Relaxed crystal structures

Ca8Ti15SnO40 (Cm), relaxed in r2SCANh:
{"group": "Cm", "cell": {"a": 9.809, "b": 14.432, "c": 12.556, "beta": 112.53}, "sites": [["Ca", "2a", 0, 0, 0], ["Ca", "2a", 0.4984, 0, 0.9999], ["Ca", "4b", 0.1051, 0.1234, 0.4978], ["Ca", "4b", 0.1107, 0.3748, 0.4991], ["Ca", "4b", 0.4992, 0.25, 0], ["Ti", "2a", 0.3005, 0, 0.3466], ["Ti", "2a", 0.7959, 0, 0.3459], ["Ti", "2a", 0.9518, 0, 0.6504], ["Ti", "4b", 0.157, 0.1244, 0.8467], ["Ti", "4b", 0.1598, 0.373, 0.8503], ["Ti", "4b", 0.2999, 0.2496, 0.3475], ["Ti", "4b", 0.3074, 0.1252, 0.1502], ["Ti", "4b", 0.3081, 0.3749, 0.1517], ["Ti", "4b", 0.451, 0.2502, 0.651], ["Sn", "2a", 0.4406, 0, 0.6543], ["O", "2a", 0.0767, 0, 0.8248], ["O", "2a", 0.1442, 0, 0.3745], ["O", "2a", 0.2347, 0, 0.6191], ["O", "2a", 0.2512, 0, 0.1726], ["O", "2a", 0.4492, 0, 0.4965], ["O", "2a", 0.5781, 0, 0.8282], ["O", "2a", 0.64, 0, 0.3746], ["O", "2a", 0.7499, 0, 0.173], ["O", "2a", 0.7679, 0, 0.6232], ["O", "2a", 0.9408, 0, 0.4964], ["O", "4b", 0.0279, 0.1255, 0.6739], ["O", "4b", 0.036, 0.3736, 0.6758], ["O", "4b", 0.0786, 0.2497, 0.8255], ["O", "4b", 0.1444, 0.2498, 0.3765], ["O", "4b", 0.1597, 0.125, 0.9987], ["O", "4b", 0.1598, 0.3748, 0], ["O", "4b", 0.2503, 0.2501, 0.1733], ["O", "4b", 0.2673, 0.2479, 0.6229], ["O", "4b", 0.3413, 0.1241, 0.875], ["O", "4b", 0.3434, 0.3735, 0.8782], ["O", "4b", 0.355, 0.375, 0.324], ["O", "4b", 0.3563, 0.1253, 0.3231], ["O", "4b", 0.4476, 0.2494, 0.499], ["O", "4b", 0.4631, 0.1254, 0.1211], ["O", "4b", 0.4636, 0.375, 0.1225]]}

Ca8Ti15SiO40 (Cm), relaxed in r2SCANh:
{"group": "Cm", "cell": {"a": 9.81, "b": 14.319, "c": 12.487, "beta": 112.82}, "sites": [["Ca", "2a", 0, 0, 0], ["Ca", "2a", 0.4948, 0, 0.0002], ["Ca", "4b", 0.1117, 0.1242, 0.4976], ["Ca", "4b", 0.1141, 0.3778, 0.4931], ["Ca", "4b", 0.4982, 0.2499, 0.9994], ["Ti", "2a", 0.303, 0, 0.347], ["Ti", "2a", 0.4527, 0, 0.6501], ["Ti", "2a", 0.9535, 0, 0.6458], ["Ti", "4b", 0.1572, 0.1248, 0.8471], ["Ti", "4b", 0.1574, 0.3755, 0.8478], ["Ti", "4b", 0.3026, 0.2532, 0.349], ["Ti", "4b", 0.3076, 0.3779, 0.153], ["Ti", "4b", 0.3103, 0.1263, 0.152], ["Ti", "4b", 0.454, 0.2497, 0.6505], ["Si", "2a", 0.8025, 0, 0.3496], ["O", "2a", 0.077, 0, 0.8244], ["O", "2a", 0.1479, 0, 0.3759], ["O", "2a", 0.255, 0, 0.1734], ["O", "2a", 0.2678, 0, 0.6209], ["O", "2a", 0.4527, 0, 0.4984], ["O", "2a", 0.5752, 0, 0.8243], ["O", "2a", 0.6548, 0, 0.3746], ["O", "2a", 0.7488, 0, 0.1885], ["O", "2a", 0.7719, 0, 0.6224], ["O", "2a", 0.9424, 0, 0.4896], ["O", "4b", 0.0347, 0.3753, 0.6737], ["O", "4b", 0.0356, 0.1249, 0.6724], ["O", "4b", 0.0765, 0.2504, 0.8258], ["O", "4b", 0.1454, 0.2492, 0.3749], ["O", "4b", 0.1603, 0.1264, 0.0004], ["O", "4b", 0.1605, 0.3789, 0.0014], ["O", "4b", 0.2556, 0.2532, 0.1768], ["O", "4b", 0.2701, 0.2501, 0.6212], ["O", "4b", 0.3415, 0.1249, 0.8761], ["O", "4b", 0.3417, 0.3748, 0.8771], ["O", "4b", 0.3538, 0.3846, 0.33], ["O", "4b", 0.3584, 0.1265, 0.3247], ["O", "4b", 0.4525, 0.2503, 0.4985], ["O", "4b", 0.4638, 0.3784, 0.1242], ["O", "4b", 0.4647, 0.1273, 0.1219]]}

Ca7MgTi16O40 (Fmm2), relaxed in r2SCANh:
{"group": "Fmm2", "cell": {"a": 14.314, "b": 23.194, "c": 9.748}, "sites": [["Ca", "4a", 0, 0, 0], ["Ca", "8d", 0.248, 0, 0.4966], ["Ca", "16e", 0.125, 0.2499, 0.1328], ["Mg", "4a", 0, 0, 0.4899], ["Ti", "8c", 0, 0.1743, 0.3684], ["Ti", "8c", 0, 0.1741, 0.8674], ["Ti", "16e", 0.1228, 0.075, 0.7607], ["Ti", "16e", 0.1244, 0.0755, 0.2654], ["Ti", "16e", 0.2495, 0.1738, 0.8667], ["O", "8b", 0.25, 0.25, 0.2955], ["O", "8c", 0, 0.0871, 0.8365], ["O", "8c", 0, 0.089, 0.3329], ["O", "8c", 0, 0.1885, 0.0384], ["O", "8c", 0, 0.189, 0.5393], ["O", "8c", 0, 0.2499, 0.7951], ["O", "8d", 0.1158, 0, 0.3426], ["O", "8d", 0.125, 0, 0.8362], ["O", "16e", 0.1155, 0.0593, 0.5903], ["O", "16e", 0.1247, 0.1621, 0.7959], ["O", "16e", 0.1262, 0.0606, 0.0948], ["O", "16e", 0.1255, 0.1627, 0.2986], ["O", "16e", 0.2495, 0.1881, 0.0378], ["O", "16e", 0.2496, 0.0861, 0.8308]]}

Ca7PbTi16O40 (Fmm2), relaxed in r2SCANh:
{"group": "Fmm2", "cell": {"a": 14.492, "b": 23.125, "c": 9.816}, "sites": [["Ca", "4a", 0, 0, 0], ["Ca", "8d", 0.2482, 0, 0.0029], ["Ca", "16e", 0.1253, 0.25, 0.1404], ["Pb", "4a", 0, 0, 0.5142], ["Ti", "8c", 0, 0.1736, 0.8741], ["Ti", "8c", 0, 0.1747, 0.3728], ["Ti", "16e", 0.1249, 0.0764, 0.2677], ["Ti", "16e", 0.1277, 0.0766, 0.77], ["Ti", "16e", 0.2494, 0.1743, 0.3757], ["O", "8b", 0.25, 0.25, 0.3014], ["O", "8c", 0, 0.0874, 0.8302], ["O", "8c", 0, 0.0879, 0.3344], ["O", "8c", 0, 0.1882, 0.0438], ["O", "8c", 0, 0.1885, 0.5429], ["O", "8c", 0, 0.2494, 0.7998], ["O", "8d", 0.1252, 0, 0.8404], ["O", "8d", 0.1263, 0, 0.3402], ["O", "16e", 0.124, 0.0618, 0.098], ["O", "16e", 0.1248, 0.1632, 0.3055], ["O", "16e", 0.1257, 0.1629, 0.8092], ["O", "16e", 0.1365, 0.0645, 0.6], ["O", "16e", 0.2489, 0.0877, 0.3394], ["O", "16e", 0.2493, 0.189, 0.5453]]}

Ca8Ti15GeO40 (Cm), relaxed in r2SCANh:
{"group": "Cm", "cell": {"a": 9.814, "b": 14.347, "c": 12.548, "beta": 112.93}, "sites": [["Ca", "2a", 0, 0, 0], ["Ca", "2a", 0.4967, 0, 0.0006], ["Ca", "4b", 0.1122, 0.1244, 0.4989], ["Ca", "4b", 0.1123, 0.3768, 0.4966], ["Ca", "4b", 0.4984, 0.2499, 0.9995], ["Ti", "2a", 0.3031, 0, 0.3479], ["Ti", "2a", 0.4528, 0, 0.6511], ["Ti", "2a", 0.9539, 0, 0.6493], ["Ti", "4b", 0.1573, 0.125, 0.8482], ["Ti", "4b", 0.1572, 0.3753, 0.8478], ["Ti", "4b", 0.3021, 0.2518, 0.3491], ["Ti", "4b", 0.3078, 0.3761, 0.1513], ["Ti", "4b", 0.3102, 0.1257, 0.1523], ["Ti", "4b", 0.4539, 0.25, 0.6512], ["Ge", "2a", 0.7984, 0, 0.349], ["O", "2a", 0.0774, 0, 0.8256], ["O", "2a", 0.1479, 0, 0.3767], ["O", "2a", 0.254, 0, 0.1741], ["O", "2a", 0.2682, 0, 0.6222], ["O", "2a", 0.4511, 0, 0.4998], ["O", "2a", 0.5759, 0, 0.8248], ["O", "2a", 0.6415, 0, 0.3768], ["O", "2a", 0.7476, 0, 0.181], ["O", "2a", 0.7712, 0, 0.6237], ["O", "2a", 0.948, 0, 0.4959], ["O", "4b", 0.0343, 0.3751, 0.6743], ["O", "4b", 0.0353, 0.125, 0.6743], ["O", "4b", 0.0766, 0.2503, 0.8259], ["O", "4b", 0.1458, 0.2499, 0.3762], ["O", "4b", 0.1604, 0.126, 0.0007], ["O", "4b", 0.1601, 0.3772, 0.0005], ["O", "4b", 0.2545, 0.2519, 0.1762], ["O", "4b", 0.2698, 0.2501, 0.622], ["O", "4b", 0.3416, 0.125, 0.8772], ["O", "4b", 0.3416, 0.3749, 0.8772], ["O", "4b", 0.357, 0.3803, 0.3274], ["O", "4b", 0.3579, 0.1261, 0.3251], ["O", "4b", 0.4514, 0.2505, 0.4994], ["O", "4b", 0.4637, 0.3767, 0.1227], ["O", "4b", 0.4646, 0.1266, 0.1223]]}

Ca7CdTi16O40 (Fmm2), relaxed in r2SCANh:
{"group": "Fmm2", "cell": {"a": 14.372, "b": 23.185, "c": 9.791}, "sites": [["Ca", "4a", 0, 0, 0], ["Ca", "8d", 0.2489, 0, 0.4977], ["Ca", "16e", 0.1251, 0.2499, 0.6335], ["Cd", "4a", 0, 0, 0.5056], ["Ti", "8c", 0, 0.1744, 0.3675], ["Ti", "8c", 0, 0.1742, 0.8684], ["Ti", "16e", 0.1243, 0.0756, 0.7641], ["Ti", "16e", 0.1248, 0.0758, 0.2642], ["Ti", "16e", 0.2499, 0.1741, 0.8681], ["O", "8b", 0.25, 0.25, 0.2955], ["O", "8c", 0, 0.0872, 0.8347], ["O", "8c", 0, 0.0889, 0.3286], ["O", "8c", 0, 0.1887, 0.0385], ["O", "8c", 0, 0.1887, 0.5379], ["O", "8c", 0, 0.2498, 0.7946], ["O", "8d", 0.1219, 0, 0.3386], ["O", "8d", 0.1249, 0, 0.8375], ["O", "16e", 0.1218, 0.0609, 0.5933], ["O", "16e", 0.1249, 0.1624, 0.799], ["O", "16e", 0.1261, 0.0611, 0.0941], ["O", "16e", 0.1255, 0.1629, 0.2993], ["O", "16e", 0.2498, 0.0869, 0.8323], ["O", "16e", 0.25, 0.1886, 0.0384]]}

BaCa7Ti16O40 (Fmm2), relaxed in r2SCANh:
{"group": "Fmm2", "cell": {"a": 14.542, "b": 23.115, "c": 9.863}, "sites": [["Ba", "4a", 0, 0, 0], ["Ca", "4a", 0, 0, 0.4731], ["Ca", "8d", 0.2471, 0, 0.477], ["Ca", "16e", 0.1255, 0.25, 0.113], ["Ti", "8c", 0, 0.1737, 0.3465], ["Ti", "8c", 0, 0.1749, 0.8434], ["Ti", "16e", 0.1249, 0.0762, 0.7394], ["Ti", "16e", 0.1296, 0.0772, 0.2468], ["Ti", "16e", 0.2486, 0.1747, 0.8492], ["O", "8b", 0.25, 0.25, 0.2735], ["O", "8c", 0, 0.0875, 0.299], ["O", "8c", 0, 0.0878, 0.8043], ["O", "8c", 0, 0.1882, 0.013], ["O", "8c", 0, 0.1884, 0.5153], ["O", "8c", 0, 0.2492, 0.2708], ["O", "8d", 0.1246, 0, 0.3149], ["O", "8d", 0.1298, 0, 0.8101], ["O", "16e", 0.1235, 0.0621, 0.5701], ["O", "16e", 0.1247, 0.1633, 0.7774], ["O", "16e", 0.1263, 0.1632, 0.2848], ["O", "16e", 0.1413, 0.0651, 0.0783], ["O", "16e", 0.2478, 0.0882, 0.8153], ["O", "16e", 0.2481, 0.1894, 0.0179]]}

Ca8ZrTi15O40 (Cm), relaxed in r2SCANh:
{"group": "Cm", "cell": {"a": 9.795, "b": 14.458, "c": 12.55, "beta": 112.4}, "sites": [["Ca", "2a", 0, 0, 0], ["Ca", "2a", 0.4987, 0, 0.9994], ["Ca", "4b", 0, 0.2498, 0.0003], ["Ca", "4b", 0.3901, 0.1256, 0.5017], ["Ca", "4b", 0.3967, 0.3762, 0.5035], ["Zr", "2a", 0.5577, 0, 0.3451], ["Ti", "2a", 0.0497, 0, 0.3497], ["Ti", "2a", 0.2044, 0, 0.6546], ["Ti", "2a", 0.701, 0, 0.6547], ["Ti", "4b", 0.0482, 0.2488, 0.348], ["Ti", "4b", 0.1916, 0.1253, 0.8486], ["Ti", "4b", 0.1918, 0.3749, 0.8497], ["Ti", "4b", 0.2001, 0.2505, 0.6525], ["Ti", "4b", 0.3387, 0.1273, 0.15], ["Ti", "4b", 0.3426, 0.3761, 0.1531], ["O", "2a", 0.0606, 0, 0.5038], ["O", "2a", 0.2341, 0, 0.3767], ["O", "2a", 0.2493, 0, 0.8276], ["O", "2a", 0.3606, 0, 0.6261], ["O", "2a", 0.413, 0, 0.1671], ["O", "2a", 0.5527, 0, 0.5048], ["O", "2a", 0.7481, 0, 0.8272], ["O", "2a", 0.7612, 0, 0.3819], ["O", "2a", 0.8576, 0, 0.6263], ["O", "2a", 0.9245, 0, 0.1754], ["O", "4b", 0.0356, 0.125, 0.8776], ["O", "4b", 0.0359, 0.3746, 0.8788], ["O", "4b", 0.0525, 0.2504, 0.501], ["O", "4b", 0.1439, 0.3749, 0.6766], ["O", "4b", 0.1456, 0.1251, 0.676], ["O", "4b", 0.1551, 0.1273, 0.1222], ["O", "4b", 0.1583, 0.3774, 0.1262], ["O", "4b", 0.2326, 0.2521, 0.3772], ["O", "4b", 0.2482, 0.2503, 0.8261], ["O", "4b", 0.3391, 0.127, 0.9995], ["O", "4b", 0.339, 0.3756, 0.0008], ["O", "4b", 0.3561, 0.2503, 0.6236], ["O", "4b", 0.4211, 0.2515, 0.1735], ["O", "4b", 0.4623, 0.1288, 0.3229], ["O", "4b", 0.4716, 0.3753, 0.3263]]}

Ca8HfTi15O40 (Cm), relaxed in r2SCANh:
{"group": "Cm", "cell": {"a": 9.787, "b": 14.454, "c": 12.563, "beta": 112.5}, "sites": [["Ca", "2a", 0, 0, 0], ["Ca", "2a", 0.4991, 0, 0.9996], ["Ca", "4b", 0.0001, 0.2498, 0.0002], ["Ca", "4b", 0.3896, 0.1258, 0.5025], ["Ca", "4b", 0.3947, 0.3766, 0.5024], ["Hf", "2a", 0.5544, 0, 0.3461], ["Ti", "2a", 0.0492, 0, 0.3497], ["Ti", "2a", 0.2037, 0, 0.6546], ["Ti", "2a", 0.7006, 0, 0.6549], ["Ti", "4b", 0.0479, 0.2487, 0.3484], ["Ti", "4b", 0.1912, 0.1253, 0.8485], ["Ti", "4b", 0.1915, 0.3748, 0.8496], ["Ti", "4b", 0.1997, 0.2504, 0.6526], ["Ti", "4b", 0.3395, 0.1272, 0.15], ["Ti", "4b", 0.3426, 0.376, 0.1529], ["O", "2a", 0.0597, 0, 0.5035], ["O", "2a", 0.2339, 0, 0.377], ["O", "2a", 0.2491, 0, 0.8276], ["O", "2a", 0.3601, 0, 0.6263], ["O", "2a", 0.4151, 0, 0.1686], ["O", "2a", 0.5516, 0, 0.5048], ["O", "2a", 0.748, 0, 0.8272], ["O", "2a", 0.758, 0, 0.382], ["O", "2a", 0.8572, 0, 0.6267], ["O", "2a", 0.9243, 0, 0.1754], ["O", "4b", 0.0352, 0.125, 0.8776], ["O", "4b", 0.0355, 0.3747, 0.8786], ["O", "4b", 0.0519, 0.2502, 0.5011], ["O", "4b", 0.1433, 0.3749, 0.6766], ["O", "4b", 0.145, 0.125, 0.6761], ["O", "4b", 0.1556, 0.1271, 0.1222], ["O", "4b", 0.158, 0.3768, 0.1254], ["O", "4b", 0.2325, 0.2514, 0.3776], ["O", "4b", 0.2481, 0.2502, 0.8262], ["O", "4b", 0.3392, 0.1267, 0.9997], ["O", "4b", 0.3392, 0.3755, 0.0008], ["O", "4b", 0.3558, 0.2504, 0.6239], ["O", "4b", 0.4215, 0.2513, 0.1738], ["O", "4b", 0.463, 0.1285, 0.3234], ["O", "4b", 0.4707, 0.3753, 0.3262]]}
